Relaxed structures: P21/c As2Se3(010) on Fdd2 Ba3P4(110)

3 cells of As2Se3(010) on 2 of Ba3P4(110), with [101] along [1-10]; the film is strained by −3.0% and −4.4% in the plane and +2.3% along its normal. The learned potential PET-MAD placed the film on the substrate, for up to three pairs of terminations. DFT then relaxed up to 6 Å on each side of the interface, with the rest of the substrate held and the rest of the film rigid, and the same atoms of each slab alone.

The interface (60 As, 48 Ba, 64 P and 90 Se atoms), relaxed in r2SCAN+rVV10:
262
Lattice="0 11.7431 0 -12.3677 0 0 0 0 61.44" pbc="T T F"
P -12.071 8.518 6.823
P -5.887 8.518 6.823
Ba -10.835 5.775 7.546
Ba -4.651 5.775 7.546
Ba -12.233 11.534 7.535
Ba -6.05 11.534 7.535
P -6.247 2.965 8.448
P -0.063 2.965 8.448
P -7.561 4.76 8.504
P -1.377 4.76 8.504
P -10.735 8.858 8.519
P -4.551 8.858 8.519
Ba -7.697 8.109 9.347
Ba -1.513 8.109 9.347
Ba -9.271 2.466 9.698
Ba -3.087 2.466 9.698
P -6.213 1.508 10.244
P -0.029 1.508 10.244
P -7.668 11.541 10.185
P -1.484 11.541 10.185
P -10.835 7.465 10.369
P -4.651 7.465 10.369
Ba -10.772 10.559 11.325
Ba -4.588 10.559 11.325
Ba -12.326 4.645 11.418
Ba -6.142 4.645 11.418
P -12.238 7.81 12.071
P -6.054 7.81 12.071
P -9.146 3.838 12.539
P -2.962 3.838 12.539
Ba -9.222 7.019 13.177
Ba -3.039 7.019 13.177
Ba -7.677 1.049 13.298
Ba -1.493 1.049 13.298
P -7.768 4.169 14.249
P -1.584 4.169 14.249
P -10.692 0.127 14.297
P -4.508 0.127 14.297
P -9.314 10.128 14.32
P -3.13 10.128 14.32
Ba -10.819 3.485 15.179
Ba -4.635 3.485 15.179
Ba -12.365 9.356 15.179
Ba -6.181 9.356 15.179
P -9.314 8.584 16.038
P -3.13 8.584 16.038
P -7.768 2.8 16.11
P -1.584 2.8 16.11
P -10.692 6.842 16.062
P -4.508 6.842 16.062
Ba -7.677 5.92 17.061
Ba -1.493 5.92 17.061
Ba -9.222 11.694 17.181
Ba -3.039 11.694 17.181
P -9.146 3.132 17.82
P -2.962 3.132 17.82
P -12.238 10.903 18.288
P -6.054 10.903 18.288
Ba -12.314 2.341 18.926
Ba -6.13 2.341 18.926
Ba -10.768 8.114 19.047
Ba -4.585 8.114 19.047
P -7.6 7.192 20.046
P -1.416 7.192 20.046
P -10.86 11.234 19.998
P -4.676 11.234 19.998
P -6.222 5.45 20.069
P -0.038 5.45 20.069
Ba -9.273 4.678 20.928
Ba -3.089 4.678 20.928
Ba -7.727 10.55 20.928
Ba -1.543 10.55 20.928
P -7.6 2.164 21.811
P -1.416 2.164 21.811
P -6.222 3.906 21.787
P -0.038 3.906 21.787
P -10.86 9.865 21.859
P -4.676 9.865 21.859
Ba -10.768 1.242 22.81
Ba -4.585 1.242 22.81
Ba -12.314 7.016 22.93
Ba -6.13 7.016 22.93
P -12.238 10.197 23.569
P -6.054 10.197 23.569
P -9.118 6.221 24.019
P -2.999 6.202 23.995
Ba -3.041 9.387 24.645
Ba -9.259 9.382 24.702
Ba -7.71 3.418 24.824
Ba -1.571 3.371 24.774
P -7.716 6.562 25.743
P -1.573 6.58 25.669
P -9.321 0.764 25.846
P -3.186 0.772 25.86
P -4.667 2.446 26
P -10.733 2.489 25.983
Ba -6.232 11.53 26.457
Ba -10.862 5.858 26.62
Ba -0.006 11.648 26.595
Ba -4.616 5.825 26.717
P -1.501 5.062 27.326
P -4.493 9.169 27.486
P -3.189 10.989 27.521
P -7.639 5.211 27.587
P -10.668 9.23 27.592
P -9.332 11.012 27.574
Ba -7.616 8.355 28.576
Ba -1.561 8.444 28.562
Ba -9.018 2.312 28.87
Ba -3.52 2.065 29.112
P -9.242 5.581 29.068
P -2.68 5.602 29.098
Se -5.932 10.852 30.412
As -0.815 5.756 30.503
Se -1.479 10.984 30.814
Se -5.854 3.794 30.985
As -4.193 9.133 30.959
Se -10.111 10.926 31.075
As -8.552 5.608 31.348
Se -1.75 3.676 31.365
Se -10.298 3.966 31.391
Se -5.761 7.321 31.418
As -4.151 5.443 31.491
As -12.286 9.113 31.481
As -8.628 9.048 31.612
Se -1.69 7.397 32.074
Se -7.965 1.508 32.182
Se -3.708 1.494 32.337
Se -10.026 7.305 32.449
Se -11.999 1.522 32.545
As -6.266 11.555 32.754
As -2.309 11.483 33.07
Se -3.925 9.647 33.306
As -6.468 3.13 33.398
As -10.493 11.543 33.395
Se -7.723 9.781 33.642
As -10.642 3.246 33.697
As -1.997 3.512 33.801
Se -12.046 9.685 33.776
Se -3.864 5.048 33.987
Se -7.842 4.764 34.193
Se -12.323 4.891 34.285
Se -11.988 0.971 36.033
Se -7.865 0.971 36.033
Se -3.743 0.971 36.033
Se -12.015 7.553 36.353
Se -7.892 7.553 36.353
Se -3.769 7.553 36.353
As -9.356 2.684 36.901
As -5.233 2.684 36.901
As -1.111 2.684 36.901
As -9.414 5.87 37.158
As -5.292 5.87 37.158
As -1.169 5.87 37.158
Se -9.995 10.09 37.167
Se -5.872 10.09 37.167
Se -1.75 10.09 37.167
Se -12.066 4.221 38.177
Se -7.943 4.221 38.177
Se -3.82 4.221 38.177
As -11.47 11.738 38.178
As -7.348 11.738 38.178
As -3.225 11.738 38.178
As -11.412 8.556 38.437
As -7.29 8.556 38.437
As -3.167 8.556 38.437
Se -9.951 1.679 38.984
Se -5.829 1.679 38.984
Se -1.706 1.679 38.984
Se -9.932 6.838 39.306
Se -5.81 6.838 39.306
Se -1.687 6.838 39.306
Se -9.678 10.507 41.136
Se -5.555 10.507 41.136
Se -1.433 10.507 41.136
Se -9.657 3.92 41.453
Se -5.535 3.92 41.453
Se -1.412 3.92 41.453
As -12.308 8.792 42.008
As -8.185 8.792 42.008
As -4.063 8.792 42.008
Se -11.672 1.382 42.27
Se -7.549 1.382 42.27
Se -3.427 1.382 42.27
As -12.258 5.601 42.26
As -8.135 5.601 42.26
As -4.013 5.601 42.26
Se -9.606 7.252 43.272
Se -5.484 7.252 43.272
Se -1.361 7.252 43.272
As -10.204 11.473 43.286
As -6.082 11.473 43.286
As -1.959 11.473 43.286
As -10.253 2.922 43.539
As -6.13 2.922 43.539
As -2.007 2.922 43.539
Se -11.718 9.79 44.096
Se -7.596 9.79 44.096
Se -3.473 9.79 44.096
Se -11.742 4.636 44.413
Se -7.62 4.636 44.413
Se -3.497 4.636 44.413
Se -11.988 0.971 46.244
Se -7.865 0.971 46.244
Se -3.743 0.971 46.244
Se -12.015 7.553 46.564
Se -7.892 7.553 46.564
Se -3.769 7.553 46.564
As -9.356 2.684 47.111
As -5.233 2.684 47.111
As -1.111 2.684 47.111
As -9.414 5.87 47.368
As -5.292 5.87 47.368
As -1.169 5.87 47.368
Se -9.995 10.09 47.377
Se -5.872 10.09 47.377
Se -1.75 10.09 47.377
Se -12.066 4.221 48.387
Se -7.943 4.221 48.387
Se -3.82 4.221 48.387
As -11.47 11.738 48.388
As -7.348 11.738 48.388
As -3.225 11.738 48.388
As -11.412 8.556 48.647
As -7.29 8.556 48.647
As -3.167 8.556 48.647
Se -9.951 1.679 49.194
Se -5.829 1.679 49.194
Se -1.706 1.679 49.194
Se -9.932 6.838 49.516
Se -5.81 6.838 49.516
Se -1.687 6.838 49.516
Se -9.483 10.406 51.416
Se -5.36 10.406 51.416
Se -1.238 10.406 51.416
Se -9.464 3.872 51.632
Se -5.342 3.872 51.632
Se -1.219 3.872 51.632
As -12.102 8.718 52.335
As -7.979 8.718 52.335
As -3.857 8.718 52.335
Se -11.473 1.298 52.496
Se -7.35 1.298 52.496
Se -3.228 1.298 52.496
As -12.053 5.537 52.483
As -7.93 5.537 52.483
As -3.808 5.537 52.483
Se -9.413 7.162 53.527
Se -5.29 7.162 53.527
Se -1.168 7.162 53.527
As -10.01 11.404 53.535
As -5.887 11.404 53.535
As -1.764 11.404 53.535
As -10.031 2.865 53.714
As -5.908 2.865 53.714
As -1.785 2.865 53.714
Se -11.535 9.74 54.414
Se -7.413 9.74 54.414
Se -3.29 9.74 54.414
Se -11.552 4.539 54.595
Se -7.429 4.539 54.595
Se -3.307 4.539 54.595

The strained slab of P21/c As2Se3(010) alone (60 As and 90 Se atoms), relaxed in r2SCAN+rVV10:
150
Lattice="0 11.7431 0 -12.3677 0 0 0 0 38.4" pbc="T T F"
Se -9.539 10.493 7.393
Se -5.417 10.493 7.393
Se -1.294 10.493 7.393
Se -9.521 3.92 7.596
Se -5.398 3.92 7.596
Se -1.275 3.92 7.596
As -12.167 8.802 8.261
As -8.044 8.802 8.261
As -3.922 8.802 8.261
Se -11.51 1.357 8.434
Se -7.387 1.357 8.434
Se -3.265 1.357 8.434
As -12.131 5.603 8.465
As -8.008 5.603 8.465
As -3.886 5.603 8.465
Se -9.456 7.237 9.522
Se -5.334 7.237 9.522
Se -1.211 7.237 9.522
As -10.05 11.477 9.512
As -5.928 11.477 9.512
As -1.805 11.477 9.512
As -10.104 2.903 9.667
As -5.982 2.903 9.667
As -1.859 2.903 9.667
Se -11.588 9.809 10.338
Se -7.465 9.809 10.338
Se -3.342 9.809 10.338
Se -11.596 4.607 10.574
Se -7.474 4.607 10.574
Se -3.351 4.607 10.574
Se -12.046 1.023 12.462
Se -7.923 1.023 12.462
Se -3.8 1.023 12.462
Se -12.072 7.605 12.782
Se -7.95 7.605 12.782
Se -3.827 7.605 12.782
As -9.414 2.736 13.329
As -5.291 2.736 13.329
As -1.169 2.736 13.329
As -9.472 5.923 13.587
As -5.349 5.923 13.587
As -1.227 5.923 13.587
Se -10.053 10.142 13.595
Se -5.93 10.142 13.595
Se -1.808 10.142 13.595
As -11.528 0.048 14.607
As -7.405 0.048 14.607
As -3.283 0.048 14.607
Se -12.123 4.274 14.605
Se -8.001 4.274 14.605
Se -3.878 4.274 14.605
As -11.47 8.608 14.865
As -7.348 8.608 14.865
As -3.225 8.608 14.865
Se -10.009 1.732 15.412
Se -5.887 1.732 15.412
Se -1.764 1.732 15.412
Se -9.99 6.89 15.734
Se -5.868 6.89 15.734
Se -1.745 6.89 15.734
Se -9.736 10.559 17.565
Se -5.613 10.559 17.565
Se -1.49 10.559 17.565
Se -9.715 3.973 17.881
Se -5.593 3.973 17.881
Se -1.47 3.973 17.881
As -12.366 8.844 18.436
As -8.243 8.844 18.436
As -4.12 8.844 18.436
Se -11.73 1.434 18.698
Se -7.607 1.434 18.698
Se -3.485 1.434 18.698
As -12.316 5.653 18.689
As -8.193 5.653 18.689
As -4.071 5.653 18.689
Se -9.664 7.304 19.7
Se -5.542 7.304 19.7
Se -1.419 7.304 19.7
As -10.262 11.526 19.714
As -6.139 11.526 19.714
As -2.017 11.526 19.714
As -10.31 2.974 19.967
As -6.188 2.974 19.967
As -2.065 2.974 19.967
Se -11.776 9.842 20.524
Se -7.653 9.842 20.524
Se -3.531 9.842 20.524
Se -11.8 4.689 20.841
Se -7.678 4.689 20.841
Se -3.555 4.689 20.841
Se -12.046 1.023 22.672
Se -7.923 1.023 22.672
Se -3.8 1.023 22.672
Se -12.072 7.605 22.992
Se -7.95 7.605 22.992
Se -3.827 7.605 22.992
As -9.414 2.736 23.539
As -5.291 2.736 23.539
As -1.169 2.736 23.539
As -9.472 5.923 23.797
As -5.349 5.923 23.797
As -1.227 5.923 23.797
Se -10.053 10.142 23.805
Se -5.93 10.142 23.805
Se -1.808 10.142 23.805
As -11.528 0.048 24.817
As -7.405 0.048 24.817
As -3.283 0.048 24.817
Se -12.123 4.274 24.815
Se -8.001 4.274 24.815
Se -3.878 4.274 24.815
As -11.47 8.608 25.076
As -7.348 8.608 25.076
As -3.225 8.608 25.076
Se -10.009 1.732 25.623
Se -5.887 1.732 25.623
Se -1.764 1.732 25.623
Se -9.99 6.89 25.944
Se -5.868 6.89 25.944
Se -1.745 6.89 25.944
Se -9.541 10.458 27.844
Se -5.418 10.458 27.844
Se -1.296 10.458 27.844
Se -9.522 3.925 28.06
Se -5.4 3.925 28.06
Se -1.277 3.925 28.06
As -12.16 8.77 28.763
As -8.037 8.77 28.763
As -3.914 8.77 28.763
Se -11.531 1.351 28.924
Se -7.408 1.351 28.924
Se -3.285 1.351 28.924
As -12.11 5.589 28.912
As -7.988 5.589 28.912
As -3.865 5.589 28.912
Se -9.471 7.215 29.956
Se -5.348 7.215 29.956
Se -1.226 7.215 29.956
As -10.068 11.457 29.963
As -5.945 11.457 29.963
As -1.822 11.457 29.963
As -10.088 2.917 30.142
As -5.966 2.917 30.142
As -1.843 2.917 30.142
Se -11.593 9.793 30.842
Se -7.471 9.793 30.842
Se -3.348 9.793 30.842
Se -11.61 4.591 31.023
Se -7.487 4.591 31.023
Se -3.365 4.591 31.023
